Relaxed structures from a DFT study of these cases:
- a 2-atom Ir cluster on β-Si3N4(10-10) with 4.5 NH2 and 4.5 NH per nm²
- a single Ir adatom on β-Si3N4(10-10) with 4.5 NH2 and 4.5 NH per nm²
- a 3-atom Ir cluster on β-Si3N4(10-10) with 4.5 NH2 and 4.5 NH per nm²
- a 4-atom Ir cluster on β-Si3N4(10-10) with 4.5 NH2 and 4.5 NH per nm²
- a 5-atom Ir cluster on β-Si3N4(10-10) with 4.5 NH2 and 4.5 NH per nm²
- a 6-atom Ir cluster on β-Si3N4(10-10) with 4.5 NH2 and 4.5 NH per nm²

They can include metastable forms and reference structures, such as a clean host or a free molecule. Learned potentials proposed many of the starting structures, and made any amorphous part.

A slab (H30Ir4N54Si36), relaxed in r2SCAN+rVV10 with the first 48 atoms held:
124
Lattice="11.5584 0 0 -1.5723 11.451 0 0 0 27.6" pbc="T T F"
H 10.956 0.417 2
H 8.768 2.326 2
H 6.58 4.234 2
H 4.391 6.142 2
H 2.203 8.051 2
H 0.014 9.96 2
H 4.838 0.961 3.159
H 2.649 2.87 3.159
H 0.461 4.778 3.159
H 9.831 6.686 3.159
H 7.642 8.595 3.159
H 5.454 10.504 3.159
Si 10.872 0.317 3.477
Si 8.683 2.225 3.477
Si 6.495 4.134 3.477
Si 4.306 6.042 3.477
Si 2.118 7.951 3.477
Si -0.071 9.859 3.477
N 5.232 0.477 3.956
N 9.247 0.663 3.975
N 3.044 2.386 3.956
N 7.058 2.571 3.975
N 0.855 4.294 3.956
N 4.87 4.48 3.975
N 10.225 6.203 3.956
N 2.681 6.388 3.975
N 8.037 8.111 3.956
N 0.493 8.297 3.975
N 5.848 10.02 3.956
N 9.863 10.205 3.975
N 0.355 1.511 4.179
N 9.725 3.42 4.179
N 7.536 5.328 4.179
N 5.348 7.237 4.179
N 3.159 9.145 4.179
N 0.971 11.054 4.179
Si 1.998 1.186 4.629
Si -0.19 3.095 4.629
Si 9.18 5.004 4.629
Si 6.991 6.912 4.629
Si 4.803 8.82 4.629
Si 2.614 10.729 4.629
Si 6.138 1.516 4.997
Si 3.95 3.425 4.997
Si 1.761 5.333 4.997
Si -0.427 7.242 4.997
Si 8.943 9.15 4.997
Si 6.754 11.059 4.997
N 7.244 0.591 5.948
N 2.881 4.418 5.946
N 0.684 6.312 5.933
N 10.062 8.221 5.926
N 7.868 10.143 5.932
N 5.065 2.508 5.954
N 2.096 1.255 6.359
N -0.072 3.2 6.353
N 9.301 5.109 6.366
N 7.132 7.047 6.371
N 4.908 8.922 6.365
N 2.684 10.795 6.369
Si 3.189 0.331 7.34
Si 1.026 2.252 7.304
Si 10.418 4.175 7.312
Si 8.226 6.094 7.312
Si 6.041 8.008 7.313
Si 3.825 9.898 7.317
Si 0.83 6.451 7.646
Si 10.262 8.407 7.637
Si 7.365 0.742 7.671
Si 5.18 2.637 7.682
Si 3 4.53 7.67
Si 8.037 10.335 7.65
N 9.716 10.008 7.97
N 8.998 0.429 8.129
N 2.45 6.108 8.136
N 0.331 8.037 8.074
N 6.814 2.311 8.166
N 4.628 4.212 8.187
N 0.117 1.252 8.349
N 4.132 1.424 8.284
N 1.942 3.335 8.296
N -0.243 5.271 8.297
N 9.185 7.167 8.316
N 6.957 9.108 8.315
N 4.771 10.956 8.293
N 9.524 3.155 8.391
N 7.325 5.056 8.357
N 5.135 6.97 8.362
N 2.956 8.877 8.422
N 0.759 10.791 8.483
Si 10.077 1.564 8.837
Si 3.501 7.289 8.826
Si 7.892 3.485 8.859
Si 5.705 5.401 8.855
Si 1.293 9.217 8.871
H 9.722 6.598 8.969
H 6.335 9.532 8.996
Si -0.865 11.207 9.128
H 2.258 2.897 9.151
H 0.065 4.866 9.172
H 4.082 1.285 9.283
H 4.468 11.058 9.252
Ir 8.769 8.879 9.698
N 3.294 7.064 10.537
N 9.971 1.358 10.607
N 7.85 3.246 10.567
N 5.702 5.182 10.566
N 1.227 9.015 10.633
N 1.227 0.762 10.703
H 1.094 1.769 10.739
H 2.908 6.186 10.848
H 9 1.383 10.91
H 6.947 3.513 10.949
H 1.844 8.233 10.897
H 4.807 5.151 11.027
Ir 9.488 10.977 11.042
H 10.41 2.129 11.108
H 8.544 3.793 11.066
H 6.315 5.815 11.071
H 1.611 9.84 11.092
H 4.029 7.372 11.16
Ir -0.813 8.844 11.196
H 1.912 0.477 11.389
Ir 8.427 8.964 12.095

A slab (H30Ir4N54Si36), relaxed in r2SCAN+rVV10 with the first 48 atoms held:
124
Lattice="11.5584 0 0 -1.5723 11.451 0 0 0 27.6" pbc="T T F"
H 10.956 0.417 2
H 8.768 2.326 2
H 6.58 4.234 2
H 4.391 6.142 2
H 2.203 8.051 2
H 0.014 9.96 2
H 4.838 0.961 3.159
H 2.649 2.87 3.159
H 0.461 4.778 3.159
H 9.831 6.686 3.159
H 7.642 8.595 3.159
H 5.454 10.504 3.159
Si 10.872 0.317 3.477
Si 8.683 2.225 3.477
Si 6.495 4.134 3.477
Si 4.306 6.042 3.477
Si 2.118 7.951 3.477
Si -0.071 9.859 3.477
N 5.232 0.477 3.956
N 9.247 0.663 3.975
N 3.044 2.386 3.956
N 7.058 2.571 3.975
N 0.855 4.294 3.956
N 4.87 4.48 3.975
N 10.225 6.203 3.956
N 2.681 6.388 3.975
N 8.037 8.111 3.956
N 0.493 8.297 3.975
N 5.848 10.02 3.956
N 9.863 10.205 3.975
N 0.355 1.511 4.179
N 9.725 3.42 4.179
N 7.536 5.328 4.179
N 5.348 7.237 4.179
N 3.159 9.145 4.179
N 0.971 11.054 4.179
Si 1.998 1.186 4.629
Si -0.19 3.095 4.629
Si 9.18 5.004 4.629
Si 6.991 6.912 4.629
Si 4.803 8.82 4.629
Si 2.614 10.729 4.629
Si 6.138 1.516 4.997
Si 3.95 3.425 4.997
Si 1.761 5.333 4.997
Si -0.427 7.242 4.997
Si 8.943 9.15 4.997
Si 6.754 11.059 4.997
N 7.251 0.598 5.946
N 10.088 8.266 5.903
N 7.855 10.135 5.937
N 5.064 2.517 5.962
N 2.886 4.42 5.964
N 0.675 6.304 5.956
N 9.304 5.054 6.345
N 7.094 6.987 6.341
N 2.1 1.256 6.371
N -0.06 3.192 6.385
N 4.915 8.907 6.353
N 2.719 10.806 6.367
Si 3.22 0.337 7.329
Si 1.038 2.24 7.336
Si 10.395 4.164 7.325
Si 8.238 6.074 7.279
Si 6.044 7.986 7.292
Si 3.846 9.885 7.312
Si 10.166 8.345 7.632
Si 7.365 0.703 7.673
Si 5.184 2.634 7.698
Si 3.005 4.539 7.699
Si 0.798 6.471 7.673
Si 7.976 10.24 7.658
N 0.269 8.047 8.103
N 9.624 9.94 8.063
N 9.002 0.365 8.16
N 6.814 2.265 8.165
N 2.416 6.105 8.165
N 9.201 7.102 8.165
N 4.123 1.426 8.306
N 1.92 3.348 8.324
N 4.634 4.209 8.258
N 7.31 4.985 8.258
N 5.12 6.95 8.332
N 6.944 9.037 8.296
N 4.754 10.948 8.315
N 0.154 1.208 8.442
N 9.518 3.107 8.376
N -0.296 5.28 8.436
N 2.96 8.854 8.392
N 0.761 10.761 8.428
Si 7.873 3.461 8.823
Si 5.757 5.433 8.836
Si 3.504 7.272 8.842
Si -0.894 11.048 8.846
Si 10.055 1.536 8.862
Si 1.326 9.173 8.876
H 0.292 4.687 9.024
H 5.159 10.46 9.104
H 4.4 1.037 9.197
H 2.229 2.944 9.199
H 7.267 8.616 9.17
Ir 9.975 6.508 9.941
N 7.637 3.331 10.53
N 3.484 6.965 10.546
N 9.968 1.293 10.576
N 6.012 5.592 10.598
N 1.212 8.967 10.566
N -1.139 10.63 10.584
H 9.147 0.829 10.935
H 7.473 2.405 10.894
H 2.564 6.807 10.936
H 6.259 4.665 10.961
H 5.148 5.919 11.032
H 0.513 8.349 10.979
Ir 9.403 8.684 10.998
H 9.838 11.36 11.011
H 8.295 3.839 11.116
H 3.964 7.651 11.117
H 7.644 8.351 11.095
H -0.247 10.549 11.069
H 10.2 2.079 11.169
Ir 7.885 6.651 11.208
H 1.995 9.137 11.174
Ir 9.973 6.829 12.461

A slab (H30Ir4N54Si36, net moment 4 μB), relaxed in PBEsol with the first 48 atoms held:
124
Lattice="11.5584 0 0 -1.5723 11.451 0 0 0 27.6" pbc="T T F"
H 10.956 0.417 2
H 8.768 2.326 2
H 6.58 4.234 2
H 4.391 6.142 2
H 2.203 8.051 2
H 0.014 9.96 2
H 4.838 0.961 3.159
H 2.649 2.87 3.159
H 0.461 4.778 3.159
H 9.831 6.686 3.159
H 7.642 8.595 3.159
H 5.454 10.504 3.159
Si 10.872 0.317 3.477
Si 8.683 2.225 3.477
Si 6.495 4.134 3.477
Si 4.306 6.042 3.477
Si 2.118 7.951 3.477
Si -0.071 9.859 3.477
N 5.232 0.477 3.956
N 9.247 0.663 3.975
N 3.044 2.386 3.956
N 7.058 2.571 3.975
N 0.855 4.294 3.956
N 4.87 4.48 3.975
N 10.225 6.203 3.956
N 2.681 6.388 3.975
N 8.037 8.111 3.956
N 0.493 8.297 3.975
N 5.848 10.02 3.956
N 9.863 10.205 3.975
N 0.355 1.511 4.179
N 9.725 3.42 4.179
N 7.536 5.328 4.179
N 5.348 7.237 4.179
N 3.159 9.145 4.179
N 0.971 11.054 4.179
Si 1.998 1.186 4.629
Si -0.19 3.095 4.629
Si 9.18 5.004 4.629
Si 6.991 6.912 4.629
Si 4.803 8.82 4.629
Si 2.614 10.729 4.629
Si 6.138 1.516 4.997
Si 3.95 3.425 4.997
Si 1.761 5.333 4.997
Si -0.427 7.242 4.997
Si 8.943 9.15 4.997
Si 6.754 11.059 4.997
N 7.872 10.125 5.947
N 7.253 0.595 5.956
N 5.053 2.505 5.95
N 2.881 4.432 5.959
N 0.699 6.341 5.961
N 10.067 8.232 5.958
N 4.939 8.915 6.343
N 2.725 10.848 6.344
N 2.119 1.293 6.367
N -0.077 3.184 6.374
N 9.302 5.098 6.374
N 7.12 7.017 6.364
Si 3.268 0.401 7.322
Si 1.062 2.285 7.33
Si 10.436 4.201 7.335
Si 8.242 6.107 7.328
Si 6.077 8.037 7.322
Si 3.884 9.942 7.265
Si 7.382 0.729 7.711
Si 5.195 2.641 7.677
Si 3.005 4.554 7.691
Si 0.828 6.471 7.695
Si 10.198 8.375 7.686
Si 8 10.271 7.674
N 9.067 0.424 8.075
N 6.853 2.359 8.079
N 4.646 4.226 8.164
N 2.463 6.131 8.217
N 0.277 8.051 8.202
N 2.93 8.853 8.224
N 9.651 9.952 8.154
N 4.153 1.455 8.348
N -0.181 5.24 8.33
N 9.176 7.156 8.3
N 6.964 9.087 8.334
N 4.759 10.98 8.278
N 0.172 1.264 8.441
N 1.97 3.344 8.354
N 7.349 5.093 8.444
N 5.167 6.981 8.38
N 0.772 10.821 8.389
N 9.546 3.182 8.454
Si 10.068 1.58 8.838
Si 7.888 3.489 8.843
Si 3.544 7.358 8.794
Si 1.363 9.262 8.795
Si 5.696 5.405 8.862
Si -0.866 11.125 8.864
H 2.463 2.793 9.067
H 0.227 4.746 9.127
H 4.429 1.089 9.286
H 9.056 7.075 9.307
H 6.625 9.246 9.304
H 4.654 10.821 9.312
N 9.794 1.374 10.588
N 7.719 3.199 10.593
N 5.53 5.17 10.576
N 3.544 7.498 10.579
N 1.496 9.257 10.579
N -1.026 10.884 10.576
H 10.281 0.529 10.916
H 6.828 3.619 10.905
H 4.384 7.031 10.94
H 0.854 9.98 10.934
Ir 7.657 1.047 10.974
H 4.767 4.622 10.966
H 1.198 8.387 11.036
Ir 3.62 9.668 11.036
H 9.919 10.17 10.964
H 8.456 3.65 11.148
H 2.752 7.06 11.063
H 10.162 2.151 11.15
H 0.933 0.062 11.277
H 6.028 5.722 11.273
Ir 5.465 0.482 11.782
Ir 5.818 10.257 11.806

A slab (H30Ir4N54Si36, net moment 4 μB), relaxed in rev-vdW-DF2 with the first 48 atoms held:
124
Lattice="11.5584 0 0 -1.5723 11.451 0 0 0 27.6" pbc="T T F"
H 10.956 0.417 2
H 8.768 2.326 2
H 6.58 4.234 2
H 4.391 6.142 2
H 2.203 8.051 2
H 0.014 9.96 2
H 4.838 0.961 3.159
H 2.649 2.87 3.159
H 0.461 4.778 3.159
H 9.831 6.686 3.159
H 7.642 8.595 3.159
H 5.454 10.504 3.159
Si 10.872 0.317 3.477
Si 8.683 2.225 3.477
Si 6.495 4.134 3.477
Si 4.306 6.042 3.477
Si 2.118 7.951 3.477
Si -0.071 9.859 3.477
N 5.232 0.477 3.956
N 9.247 0.663 3.975
N 3.044 2.386 3.956
N 7.058 2.571 3.975
N 0.855 4.294 3.956
N 4.87 4.48 3.975
N 10.225 6.203 3.956
N 2.681 6.388 3.975
N 8.037 8.111 3.956
N 0.493 8.297 3.975
N 5.848 10.02 3.956
N 9.863 10.205 3.975
N 0.355 1.511 4.179
N 9.725 3.42 4.179
N 7.536 5.328 4.179
N 5.348 7.237 4.179
N 3.159 9.145 4.179
N 0.971 11.054 4.179
Si 1.998 1.186 4.629
Si -0.19 3.095 4.629
Si 9.18 5.004 4.629
Si 6.991 6.912 4.629
Si 4.803 8.82 4.629
Si 2.614 10.729 4.629
Si 6.138 1.516 4.997
Si 3.95 3.425 4.997
Si 1.761 5.333 4.997
Si -0.427 7.242 4.997
Si 8.943 9.15 4.997
Si 6.754 11.059 4.997
N 7.253 0.595 5.958
N 5.053 2.504 5.954
N 2.876 4.426 5.964
N 0.695 6.334 5.966
N 10.066 8.229 5.962
N 7.871 10.126 5.952
N 4.934 8.916 6.348
N 2.723 10.844 6.349
N 2.113 1.288 6.37
N -0.082 3.181 6.377
N 9.295 5.097 6.378
N 7.113 7.012 6.367
Si 3.264 0.399 7.329
Si 1.059 2.282 7.338
Si 10.431 4.197 7.341
Si 8.238 6.107 7.337
Si 6.072 8.034 7.328
Si 3.88 9.941 7.278
Si 7.385 0.735 7.712
Si 5.201 2.646 7.684
Si 3.01 4.557 7.7
Si 0.832 6.476 7.701
Si 10.198 8.378 7.694
Si 8.004 10.279 7.682
N 9.067 0.431 8.097
N 6.859 2.36 8.1
N 4.651 4.232 8.17
N 2.468 6.136 8.225
N 0.279 8.055 8.21
N 9.654 9.958 8.162
N 4.163 1.452 8.343
N 1.968 3.349 8.347
N -0.195 5.255 8.322
N 9.163 7.168 8.31
N 2.935 8.862 8.258
N 6.966 9.089 8.335
N 4.765 10.981 8.287
N 5.17 6.989 8.405
N 0.776 10.826 8.413
N 0.176 1.269 8.464
N 9.55 3.189 8.48
N 7.35 5.101 8.466
Si 3.545 7.36 8.82
Si 1.361 9.264 8.82
Si 10.073 1.586 8.864
Si 7.889 3.498 8.867
Si 5.695 5.41 8.884
Si -0.865 11.127 8.887
H 2.342 2.879 9.173
H 0.052 4.879 9.236
H 4.391 1.115 9.296
H 8.968 7.157 9.309
H 6.649 9.219 9.31
H 4.664 10.832 9.314
N 9.806 1.383 10.618
N 7.726 3.208 10.621
N 5.513 5.167 10.595
N 3.531 7.476 10.609
N 1.476 9.244 10.608
N -1.045 10.879 10.596
H 6.833 3.602 10.945
H 10.287 0.54 10.952
H 4.767 4.597 10.985
H 4.364 7.016 10.985
H 0.854 9.968 10.981
H 9.915 10.15 10.98
Ir 7.655 1.036 11.073
H 2.736 7.033 11.082
H 1.173 8.374 11.06
Ir 3.618 9.664 11.128
H 10.175 2.16 11.178
H 8.456 3.668 11.177
H 0.925 0.037 11.308
H 6.017 5.701 11.302
Ir 5.454 0.483 11.908
Ir 5.828 10.236 11.922

A slab (H30Ir4N54Si36), relaxed in PBEsol with the first 48 atoms held:
124
Lattice="11.5584 0 0 -1.5723 11.451 0 0 0 27.6" pbc="T T F"
H 10.956 0.417 2
H 8.768 2.326 2
H 6.58 4.234 2
H 4.391 6.142 2
H 2.203 8.051 2
H 0.014 9.96 2
H 4.838 0.961 3.159
H 2.649 2.87 3.159
H 0.461 4.778 3.159
H 9.831 6.686 3.159
H 7.642 8.595 3.159
H 5.454 10.504 3.159
Si 10.872 0.317 3.477
Si 8.683 2.225 3.477
Si 6.495 4.134 3.477
Si 4.306 6.042 3.477
Si 2.118 7.951 3.477
Si -0.071 9.859 3.477
N 5.232 0.477 3.956
N 9.247 0.663 3.975
N 3.044 2.386 3.956
N 7.058 2.571 3.975
N 0.855 4.294 3.956
N 4.87 4.48 3.975
N 10.225 6.203 3.956
N 2.681 6.388 3.975
N 8.037 8.111 3.956
N 0.493 8.297 3.975
N 5.848 10.02 3.956
N 9.863 10.205 3.975
N 0.355 1.511 4.179
N 9.725 3.42 4.179
N 7.536 5.328 4.179
N 5.348 7.237 4.179
N 3.159 9.145 4.179
N 0.971 11.054 4.179
Si 1.998 1.186 4.629
Si -0.19 3.095 4.629
Si 9.18 5.004 4.629
Si 6.991 6.912 4.629
Si 4.803 8.82 4.629
Si 2.614 10.729 4.629
Si 6.138 1.516 4.997
Si 3.95 3.425 4.997
Si 1.761 5.333 4.997
Si -0.427 7.242 4.997
Si 8.943 9.15 4.997
Si 6.754 11.059 4.997
N 0.687 6.314 5.937
N 10.062 8.221 5.934
N 7.871 10.146 5.936
N 7.244 0.593 5.952
N 5.069 2.514 5.96
N 2.885 4.423 5.952
N 2.097 1.261 6.365
N -0.07 3.197 6.363
N 9.307 5.116 6.374
N 7.137 7.054 6.378
N 4.911 8.929 6.371
N 2.687 10.802 6.373
Si 3.199 0.346 7.349
Si 1.028 2.249 7.328
Si 10.427 4.183 7.327
Si 8.237 6.108 7.327
Si 6.049 8.02 7.325
Si 3.829 9.908 7.328
Si 10.275 8.424 7.65
Si 7.373 0.756 7.677
Si 5.192 2.652 7.691
Si 3.005 4.538 7.68
Si 0.838 6.462 7.652
Si 8.052 10.355 7.657
N 9.751 10.048 7.953
N 9.009 0.451 8.127
N 0.351 8.054 8.074
N 6.826 2.326 8.182
N 4.635 4.226 8.203
N 2.459 6.119 8.151
N 4.141 1.442 8.299
N 1.939 3.348 8.323
N -0.241 5.287 8.324
N 9.196 7.181 8.348
N 6.955 9.131 8.335
N 4.785 10.962 8.315
N 0.142 1.252 8.406
N 9.541 3.166 8.425
N 7.336 5.072 8.385
N 5.144 6.986 8.39
N 2.963 8.895 8.449
N 0.788 10.828 8.525
Si 3.504 7.305 8.849
Si 10.092 1.563 8.874
Si 7.907 3.497 8.887
Si 5.713 5.415 8.88
Si 1.29 9.239 8.906
H 6.28 9.612 8.947
H 9.769 6.585 8.969
H 2.308 2.873 9.149
H 0.148 4.817 9.145
Si -0.852 11.165 9.195
H 4.107 1.274 9.304
H 4.44 11.096 9.264
Ir 8.771 8.929 9.626
N 7.839 3.267 10.605
N 5.703 5.185 10.602
N 3.278 7.079 10.569
N 9.909 1.38 10.651
H 1.02 1.767 10.732
N 1.259 9.032 10.672
N 1.107 0.744 10.777
H 8.916 1.509 10.911
H 2.913 6.175 10.865
H 1.857 8.207 10.92
H 6.923 3.594 10.952
H 4.789 5.162 11.049
H 8.542 3.828 11.096
H 6.302 5.853 11.101
Ir -0.78 8.959 11.091
H 1.685 9.848 11.131
Ir 9.358 11.003 11.054
H 10.391 2.139 11.152
H 4.021 7.391 11.195
H 1.753 0.457 11.514
Ir 8.483 8.911 12.046

A slab (H30Ir4N54Si36), relaxed in rev-vdW-DF2 with the first 48 atoms held:
124
Lattice="11.5584 0 0 -1.5723 11.451 0 0 0 27.6" pbc="T T F"
H 10.956 0.417 2
H 8.768 2.326 2
H 6.58 4.234 2
H 4.391 6.142 2
H 2.203 8.051 2
H 0.014 9.96 2
H 4.838 0.961 3.159
H 2.649 2.87 3.159
H 0.461 4.778 3.159
H 9.831 6.686 3.159
H 7.642 8.595 3.159
H 5.454 10.504 3.159
Si 10.872 0.317 3.477
Si 8.683 2.225 3.477
Si 6.495 4.134 3.477
Si 4.306 6.042 3.477
Si 2.118 7.951 3.477
Si -0.071 9.859 3.477
N 5.232 0.477 3.956
N 9.247 0.663 3.975
N 3.044 2.386 3.956
N 7.058 2.571 3.975
N 0.855 4.294 3.956
N 4.87 4.48 3.975
N 10.225 6.203 3.956
N 2.681 6.388 3.975
N 8.037 8.111 3.956
N 0.493 8.297 3.975
N 5.848 10.02 3.956
N 9.863 10.205 3.975
N 0.355 1.511 4.179
N 9.725 3.42 4.179
N 7.536 5.328 4.179
N 5.348 7.237 4.179
N 3.159 9.145 4.179
N 0.971 11.054 4.179
Si 1.998 1.186 4.629
Si -0.19 3.095 4.629
Si 9.18 5.004 4.629
Si 6.991 6.912 4.629
Si 4.803 8.82 4.629
Si 2.614 10.729 4.629
Si 6.138 1.516 4.997
Si 3.95 3.425 4.997
Si 1.761 5.333 4.997
Si -0.427 7.242 4.997
Si 8.943 9.15 4.997
Si 6.754 11.059 4.997
N 0.685 6.312 5.945
N 10.064 8.223 5.936
N 7.87 10.145 5.941
N 7.245 0.592 5.959
N 5.067 2.511 5.965
N 2.883 4.42 5.957
N 2.094 1.253 6.37
N -0.073 3.195 6.365
N 9.303 5.109 6.377
N 7.135 7.05 6.38
N 4.911 8.925 6.376
N 2.685 10.796 6.38
Si 1.032 2.253 7.33
Si 10.428 4.182 7.334
Si 8.235 6.104 7.333
Si 6.051 8.018 7.333
Si 3.833 9.907 7.338
Si 3.195 0.339 7.363
Si 7.377 0.756 7.688
Si 5.192 2.649 7.701
Si 3.012 4.542 7.689
Si 0.845 6.465 7.664
Si 10.279 8.424 7.653
Si 8.053 10.354 7.663
N 9.739 10.034 7.984
N 9.017 0.451 8.146
N 0.354 8.058 8.091
N 6.831 2.329 8.186
N 4.644 4.229 8.21
N 2.468 6.125 8.16
N 4.145 1.433 8.311
N 1.95 3.346 8.321
N -0.237 5.288 8.325
N 9.199 7.181 8.347
N 6.971 9.124 8.341
N 4.787 10.964 8.323
N 0.141 1.265 8.416
N 9.544 3.174 8.447
N 7.343 5.075 8.407
N 5.154 6.99 8.41
N 2.974 8.897 8.472
N 0.777 10.815 8.54
Si 10.092 1.575 8.891
Si 7.905 3.498 8.909
Si 5.718 5.415 8.904
Si 3.515 7.304 8.875
Si 1.304 9.234 8.927
H 9.755 6.592 8.982
H 6.332 9.559 9.014
H 2.232 2.932 9.21
H 0.051 4.894 9.221
Si -0.855 11.2 9.195
H 4.089 1.297 9.32
H 4.473 11.07 9.287
Ir 8.782 8.891 9.705
N 7.843 3.239 10.625
N 5.7 5.173 10.623
N 3.298 7.065 10.593
N 9.955 1.36 10.672
N 1.251 9.025 10.699
N 1.201 0.748 10.796
H 1.081 1.767 10.826
H 2.911 6.175 10.899
H 8.969 1.406 10.96
H 6.925 3.51 10.994
H 1.867 8.228 10.96
H 8.533 3.795 11.138
H 4.793 5.118 11.076
H 6.3 5.822 11.145
Ir 9.45 10.974 11.109
H 10.402 2.134 11.183
H 4.038 7.374 11.224
Ir -0.791 8.854 11.219
H 1.649 9.854 11.162
H 1.882 0.453 11.497
Ir 8.428 8.927 12.126

A slab (H30Ir5N54Si36, net moment 5 μB), relaxed in r2SCAN+rVV10 with the first 48 atoms held:
125
Lattice="11.5584 0 0 -1.5723 11.451 0 0 0 27.6" pbc="T T F"
H 10.956 0.417 2
H 8.768 2.326 2
H 6.58 4.234 2
H 4.391 6.142 2
H 2.203 8.051 2
H 0.014 9.96 2
H 4.838 0.961 3.159
H 2.649 2.87 3.159
H 0.461 4.778 3.159
H 9.831 6.686 3.159
H 7.642 8.595 3.159
H 5.454 10.504 3.159
Si 10.872 0.317 3.477
Si 8.683 2.225 3.477
Si 6.495 4.134 3.477
Si 4.306 6.042 3.477
Si 2.118 7.951 3.477
Si -0.071 9.859 3.477
N 5.232 0.477 3.956
N 9.247 0.663 3.975
N 3.044 2.386 3.956
N 7.058 2.571 3.975
N 0.855 4.294 3.956
N 4.87 4.48 3.975
N 10.225 6.203 3.956
N 2.681 6.388 3.975
N 8.037 8.111 3.956
N 0.493 8.297 3.975
N 5.848 10.02 3.956
N 9.863 10.205 3.975
N 0.355 1.511 4.179
N 9.725 3.42 4.179
N 7.536 5.328 4.179
N 5.348 7.237 4.179
N 3.159 9.145 4.179
N 0.971 11.054 4.179
Si 1.998 1.186 4.629
Si -0.19 3.095 4.629
Si 9.18 5.004 4.629
Si 6.991 6.912 4.629
Si 4.803 8.82 4.629
Si 2.614 10.729 4.629
Si 6.138 1.516 4.997
Si 3.95 3.425 4.997
Si 1.761 5.333 4.997
Si -0.427 7.242 4.997
Si 8.943 9.15 4.997
Si 6.754 11.059 4.997
N 0.692 6.311 5.944
N 10.059 8.23 5.946
N 7.863 10.14 5.937
N 7.249 0.604 5.952
N 5.071 2.518 5.957
N 2.886 4.415 5.954
N 9.302 5.091 6.343
N 7.096 7.016 6.338
N 2.109 1.281 6.37
N -0.076 3.193 6.362
N 4.909 8.921 6.355
N 2.719 10.818 6.367
Si 3.241 0.376 7.322
Si 1.046 2.283 7.321
Si 10.434 4.203 7.315
Si 8.246 6.113 7.264
Si 6.055 8.023 7.296
Si 3.858 9.915 7.319
Si 7.379 0.726 7.681
Si 5.2 2.646 7.685
Si 3.007 4.553 7.68
Si 0.815 6.453 7.669
Si 10.183 8.361 7.686
Si 7.996 10.274 7.658
N 9.023 0.407 8.125
N 0.298 8.05 8.087
N 9.649 9.977 8.087
N 6.835 2.307 8.189
N 4.645 4.223 8.202
N 7.299 5.037 8.242
N 2.462 6.128 8.153
N 4.169 1.433 8.297
N 1.973 3.345 8.283
N -0.224 5.262 8.307
N 9.143 7.154 8.252
N 6.966 9.071 8.278
N 4.767 10.974 8.315
N 0.151 1.27 8.43
N 9.53 3.162 8.384
N 5.136 6.991 8.354
N 2.96 8.892 8.409
N 0.775 10.811 8.435
Si 7.903 3.526 8.789
Si 5.721 5.442 8.778
Si 3.504 7.313 8.844
Si 1.31 9.215 8.824
Si -0.88 11.125 8.822
Si 10.052 1.577 8.856
H 4.413 1.063 9.204
H -0.583 5.426 9.248
H 7.127 8.781 9.247
H 5.091 10.55 9.183
H 1.778 3.339 9.273
H 9.034 7.032 9.268
N 9.797 1.365 10.546
N 7.856 3.615 10.569
N 5.848 5.471 10.564
N 3.307 7.173 10.556
N 1.079 9.037 10.579
N -1.029 10.841 10.576
H 9.271 0.558 10.893
H 8.613 3.034 10.929
H 5.411 6.31 10.933
H 1.633 8.234 10.892
H 9.618 11.141 10.914
H 7.014 3.23 10.99
H 3.057 6.291 10.978
Ir -1.052 8.697 11.035
H 5.451 4.688 11.075
Ir 7.991 5.782 11.06
H 1.439 9.833 11.099
H -0.337 11.34 11.129
H 3.898 7.732 11.166
H 10.388 1.773 11.256
Ir 6.478 9.625 11.563
Ir 8.214 8.142 11.695
Ir 10.124 6.485 11.869
